Relaxed surfaces of CsW7Ti2N36Si18 (P-6m2)

Miller indices refer to the conventional cell with roughly a = 8.7 Å, c = 12.8 Å. A slab's termination, or an adsorbate's site, needn't be the most stable one. Unless it was free, the lattice is the bulk crystal's, which may come from another functional.

A (0001) slab (1 Cs, 36 N, 18 Si, 2 Ti and 7 W atoms, net moment 0.2 μB), relaxed in r2SCAN with the first 36 atoms held:
64
Lattice="8.7088 0 0 -4.3544 7.542 0 0 0 26.3929" pbc="T T F"
N 1.446 0.835 11.219
N 4.354 0.838 11.238
N 7.263 0.835 11.219
N 0 3.351 11.246
N 2.903 3.352 11.238
N 5.806 3.352 11.238
N -1.452 5.866 11.246
N 1.452 5.866 11.246
N 4.354 5.872 11.219
Si 0 1.681 11.751
Si 2.908 1.679 11.757
Si 5.801 1.679 11.757
Si -1.454 4.189 11.765
Si 1.454 4.189 11.765
Si 4.354 4.184 11.757
Si -2.898 6.701 11.751
Si 0 6.707 11.765
Si 2.898 6.701 11.751
N 0 1.674 13.47
N 2.885 1.666 13.478
N 5.823 1.666 13.478
N -1.472 4.178 13.486
N 1.472 4.178 13.486
N 4.354 4.21 13.478
N -2.904 6.705 13.47
N 0 6.728 13.486
N 2.904 6.705 13.47
W 0 0 14.711
W 2.902 0.009 14.711
W 5.807 0.009 14.711
W 1.458 2.509 14.711
Ti 4.354 2.514 14.711
W 7.25 2.509 14.711
Ti 0 5.028 14.711
W 2.911 5.025 14.711
W 5.798 5.025 14.711
Cs 0 0 8.562
N 2.888 1.668 15.932
N 5.82 1.668 15.932
N -1.473 4.177 15.93
N 1.473 4.177 15.93
N 4.354 4.207 15.932
N 0 6.729 15.93
N 0 1.677 15.95
N -2.902 6.703 15.95
N 2.902 6.703 15.95
Si 0 1.677 17.693
Si 2.905 1.677 17.668
Si 5.803 1.677 17.668
Si -1.453 4.189 17.663
Si 1.453 4.189 17.663
Si 4.354 4.187 17.668
Si -2.902 6.704 17.693
Si 0 6.706 17.663
Si 2.902 6.704 17.693
N 1.452 0.838 18.175
N 4.354 0.839 18.165
N 7.256 0.838 18.175
N 0 3.354 18.161
N 2.903 3.352 18.165
N 5.805 3.352 18.165
N -1.45 5.865 18.161
N 1.45 5.865 18.161
N 4.354 5.865 18.175

A (0001) slab (2 Cs, 72 N, 36 Si, 4 Ti and 14 W atoms, net moment 0.5 μB), relaxed in r2SCAN:
128
Lattice="8.7088 0 0 0 15.0841 0 0 0 29.4215" pbc="T T F"
Cs 0 0.006 8.483
N 1.442 0.831 11.225
N 4.354 0.836 11.238
N 7.266 0.831 11.225
N 0 3.343 11.242
N 2.902 3.346 11.233
N 5.807 3.346 11.233
N 1.449 5.861 11.237
N 4.354 5.862 11.22
N 7.26 5.861 11.237
N 0 8.381 11.234
N 2.901 8.382 11.224
N 5.807 8.382 11.224
N 1.45 10.9 11.239
N 4.354 10.902 11.245
N 7.259 10.9 11.239
N 0 13.42 11.228
N 2.9 13.413 11.25
N 5.809 13.413 11.25
Si 4.354 4.188 11.749
Si 2.902 6.704 11.717
Si 5.806 6.704 11.717
Si 4.354 9.218 11.722
Si 0 1.686 11.777
Si 2.91 1.682 11.768
Si 5.799 1.682 11.768
Si 1.455 4.191 11.761
Si 7.254 4.191 11.761
Si 0 6.705 11.752
Si 1.448 9.218 11.75
Si 7.26 9.218 11.75
Si 0 11.721 11.769
Si 2.902 11.728 11.771
Si 5.807 11.728 11.771
Si 1.459 14.241 11.781
Si 4.354 14.25 11.78
Si 7.249 14.241 11.781
N 0 1.669 13.486
N 2.885 1.663 13.484
N 5.823 1.663 13.484
N 1.47 4.173 13.481
N 4.354 4.2 13.472
N 7.239 4.173 13.481
N 0 6.728 13.475
N 2.901 6.703 13.45
N 5.808 6.703 13.45
N 1.463 9.214 13.475
N 4.354 9.223 13.455
N 7.245 9.214 13.475
N 2.881 11.726 13.49
N 5.828 11.726 13.49
N 0 11.755 13.487
N 1.448 14.248 13.49
N 7.261 14.248 13.49
N 4.354 14.269 13.496
W 0 0 14.735
W 2.901 0.01 14.725
W 5.807 0.01 14.725
W 1.459 2.508 14.718
Ti 4.354 2.514 14.712
W 7.25 2.508 14.718
Ti 0 5.028 14.702
W 2.912 5.025 14.697
W 5.797 5.025 14.697
W 4.354 7.542 14.687
W 1.453 7.552 14.696
W 7.256 7.552 14.696
W 2.895 10.05 14.703
W 5.814 10.05 14.703
Ti 0 10.056 14.71
W 1.442 12.567 14.724
Ti 4.354 12.57 14.719
W 7.267 12.567 14.724
N 2.891 1.672 15.947
N 5.818 1.672 15.947
N 1.473 4.184 15.932
N 4.354 4.213 15.935
N 7.236 4.184 15.932
N 0 6.727 15.925
N 2.906 6.706 15.931
N 5.802 6.706 15.931
N 1.469 9.205 15.938
N 4.354 9.211 15.935
N 7.24 9.205 15.938
N 0 11.742 15.949
N 2.885 11.715 15.941
N 5.824 11.715 15.941
N 4.354 14.27 15.947
N 0 1.681 15.967
N 1.454 14.245 15.971
N 7.255 14.245 15.971
Si 0 6.708 17.642
Si 2.895 6.699 17.641
Si 5.814 6.699 17.641
Si 4.354 9.228 17.645
Si 0 1.676 17.7
Si 2.906 1.676 17.671
Si 5.803 1.676 17.671
Si 1.453 4.186 17.651
Si 4.354 4.179 17.652
Si 7.256 4.186 17.651
Si 1.444 9.224 17.654
Si 7.265 9.224 17.654
Si 0 11.73 17.672
Si 2.9 11.733 17.661
Si 5.809 11.733 17.661
Si 1.452 14.246 17.705
Si 4.354 14.247 17.67
Si 7.257 14.246 17.705
N 1.453 0.84 18.198
N 4.354 0.839 18.187
N 7.256 0.84 18.198
N 0 3.36 18.176
N 2.904 3.358 18.183
N 5.805 3.358 18.183
N 1.455 5.871 18.171
N 4.354 5.878 18.193
N 7.254 5.871 18.171
N 0 8.378 18.184
N 2.912 8.373 18.197
N 5.797 8.373 18.197
N 1.453 10.888 18.189
N 4.354 10.885 18.179
N 7.256 10.888 18.189
N 0 13.404 18.201
N 2.906 13.403 18.185
N 5.803 13.403 18.185
Cs 4.354 7.548 20.938
